Cs3GeSb3 (Cm)

This crystal was built from Cs3PbSb3 (Cm; itself a constructed crystal) by replacing Pb by Ge.

Method
The geometry is from r2SCAN (VASP, 500 eV cutoff) under symmetry constraints. Single-point runs followed with the hybrid HSE06 (VASP). Values from PBEsol (GPAW) and the machine-learned potential MACE-MPA-0 follow a separate relaxation.

Computing times, on virtual CPUs of a shared Intel Xeon server
Method | k-points | One run
r2SCAN (VASP) | 9×6×9 | not given
PBEsol (GPAW) | 9×6×9 | 6.6 min on 8 CPUs
HSE06 (VASP) | 5×3×5 | not given
MACE-MPA-0 | n/a | under 1 s on 1 CPU
One run is the wall time to compute the 7-atom cell from scratch, at fixed geometry with those k-points, plus any analysis of its bands, orbitals and charges, which differs between methods.

Spin-orbit coupling is left out of the properties listed below, though the crystal holds Sb.

Structure
data_Cs3GeSb3
_symmetry_space_group_name_H-M 'Cm'
_symmetry_Int_Tables_number 8
_cell_length_a 18.683
_cell_length_b 4.306
_cell_length_c 7.531
_cell_angle_alpha 90
_cell_angle_beta 97.78
_cell_angle_gamma 90
loop_
_atom_site_label
_atom_site_fract_x
_atom_site_fract_y
_atom_site_fract_z
Sb1 0.2258 0 0.2581
Sb2 0.665 0 0.0297
Sb3 0.9046 0 0.47
Cs1 0.9883 0 0.9966
Cs2 0.2926 0 0.7656
Cs3 0.5826 0 0.4978
Ge1 0.3721 0 0.2443

Properties
Property | Method and value
Band gap (eV) | r2SCAN gives 0.20, HSE06 gives 0.42, PBEsol gives 0.02
Formation energy (eV/atom) | r2SCAN gives −0.466, PBEsol gives −0.361, MACE-MPA-0 gives −0.348
Volume per atom (Å³) | r2SCAN gives 42.88, PBEsol gives 40.73, MACE-MPA-0 gives 43.53
Bulk modulus (GPa) | MACE-MPA-0 gives 15

The r2SCAN gap is so narrow that the bands may be crossed or inverted.

Stability
At 0 K, MACE-MPA-0 finds no imaginary vibration in a supercell of 56 atoms.